Relaxed crystal structures

HfCdB (P-3m1), relaxed in r2SCAN+rVV10:
{"group": "P-3m1", "cell": {"a": 3.156, "c": 10.79}, "sites": [["Hf", "2c", 0, 0, 0.155], ["B", "2d", "1/3", "2/3", -0.0009], ["Cd", "2d", "1/3", "2/3", 0.3865]]}

HfHgB (P-3m1), relaxed in r2SCAN+rVV10:
{"group": "P-3m1", "cell": {"a": 3.189, "c": 10.52}, "sites": [["Hf", "2c", 0, 0, 0.1576], ["B", "2d", "1/3", "2/3", -0.0011], ["Hg", "2d", "1/3", "2/3", 0.3842]]}

ScInB (P-3m1), relaxed in r2SCAN+rVV10:
{"group": "P-3m1", "cell": {"a": 3.221, "c": 11.015}, "sites": [["Sc", "2c", 0, 0, 0.1524], ["B", "2d", "1/3", "2/3", -0.001], ["In", "2d", "1/3", "2/3", 0.3839]]}

Lu2TlB3 (P-3m1), relaxed in r2SCAN+rVV10:
{"group": "P-3m1", "cell": {"a": 3.27, "c": 18.756}, "sites": [["Lu", "2c", 0, 0, 0.0971], ["Lu", "2c", 0, 0, 0.2891], ["B", "2d", "1/3", "2/3", 0], ["B", "2d", "1/3", "2/3", 0.1962], ["B", "2d", "1/3", "2/3", 0.8033], ["Tl", "2d", "1/3", "2/3", 0.4301]]}

Hf2Hg2B3 (P-3m1), relaxed in r2SCAN+rVV10:
{"group": "P-3m1", "cell": {"a": 3.168, "c": 22.392}, "sites": [["Hf", "2c", 0, 0, 0.0775], ["Hf", "2c", 0, 0, 0.2285], ["B", "2d", "1/3", "2/3", -0.0001], ["B", "2d", "1/3", "2/3", 0.1543], ["B", "2d", "1/3", "2/3", 0.8453], ["Hg", "2d", "1/3", "2/3", 0.3354], ["Hg", "2d", "1/3", "2/3", 0.5555]]}

Ti2Cd2B3 (P-3m1), relaxed in r2SCAN+rVV10:
{"group": "P-3m1", "cell": {"a": 3.038, "c": 21.823}, "sites": [["Ti", "2c", 0, 0, 0.0741], ["Ti", "2c", 0, 0, 0.2179], ["B", "2d", "1/3", "2/3", -0.0001], ["B", "2d", "1/3", "2/3", 0.1476], ["B", "2d", "1/3", "2/3", 0.8518], ["Cd", "2d", "1/3", "2/3", 0.3272], ["Cd", "2d", "1/3", "2/3", 0.5577]]}

Y5Tl2B8 (R-3m), relaxed in r2SCAN+rVV10:
{"group": "R-3m", "cell": {"a": 3.336, "c": 69.046}, "sites": [["Y", "3a", 0, 0, 0], ["Y", "6c", 0, 0, 0.0554], ["Y", "6c", 0, 0, 0.1098], ["B", "6c", 0, 0, 0.3055], ["B", "6c", 0, 0, 0.3612], ["B", "6c", 0, 0, 0.2496], ["B", "6c", 0, 0, 0.4171], ["Tl", "6c", 0, 0, 0.1849]]}

Lu5Tl4B8 (R-3m), relaxed in r2SCAN+rVV10:
{"group": "R-3m", "cell": {"a": 3.264, "c": 86.117}, "sites": [["Lu", "3a", 0, 0, 0], ["Lu", "6c", 0, 0, 0.0424], ["Lu", "6c", 0, 0, 0.0846], ["B", "6c", 0, 0, 0.312], ["B", "6c", 0, 0, 0.3546], ["B", "6c", 0, 0, 0.2693], ["B", "6c", 0, 0, 0.3974], ["Tl", "6c", 0, 0, 0.1483], ["Tl", "6c", 0, 0, 0.2181]]}

Sc5Tl2B8 (R-3m), relaxed in r2SCAN+rVV10:
{"group": "R-3m", "cell": {"a": 3.188, "c": 64.394}, "sites": [["Sc", "3a", 0, 0, 0], ["Sc", "6c", 0, 0, 0.0542], ["Sc", "6c", 0, 0, 0.1074], ["B", "6c", 0, 0, 0.3061], ["B", "6c", 0, 0, 0.3606], ["B", "6c", 0, 0, 0.2515], ["B", "6c", 0, 0, 0.4153], ["Tl", "6c", 0, 0, 0.187]]}

Ti2HgCdB3 (P-3m1), relaxed in r2SCAN+rVV10:
{"group": "P-3m1", "cell": {"a": 3.051, "c": 21.958}, "sites": [["Ti", "2c", 0, 0, 0.0735], ["Ti", "2c", 0, 0, 0.216], ["B", "2d", "1/3", "2/3", -0.0001], ["B", "2d", "1/3", "2/3", 0.1465], ["B", "2d", "1/3", "2/3", 0.8531], ["Cd", "2d", "1/3", "2/3", 0.3245], ["Hg", "2d", "1/3", "2/3", 0.5602]]}

Ti2Cd2B3 (Cmcm), relaxed in r2SCAN+rVV10:
{"group": "Cmcm", "cell": {"a": 3.207, "b": 36.036, "c": 3.026}, "sites": [["Ti", "4c", 0, 0.0367, 0.25], ["Ti", "4c", 0, 0.8924, 0.25], ["B", "4c", 0, 0.4881, 0.25], ["B", "4c", 0, 0.4388, 0.25], ["B", "4c", 0, 0.5847, 0.25], ["Cd", "4c", 0, 0.6631, 0.25], ["Cd", "4c", 0, 0.7792, 0.25]]}

Ti2Cd2B3 (R-3m), relaxed in r2SCAN+rVV10:
{"group": "R-3m", "cell": {"a": 3.041, "c": 65.285}, "sites": [["Ti", "6c", 0, 0, 0.0248], ["Ti", "6c", 0, 0, 0.0728], ["B", "6c", 0, 0, 0.3334], ["B", "6c", 0, 0, 0.284], ["B", "6c", 0, 0, 0.3828], ["Cd", "6c", 0, 0, 0.1475], ["Cd", "6c", 0, 0, 0.2241]]}
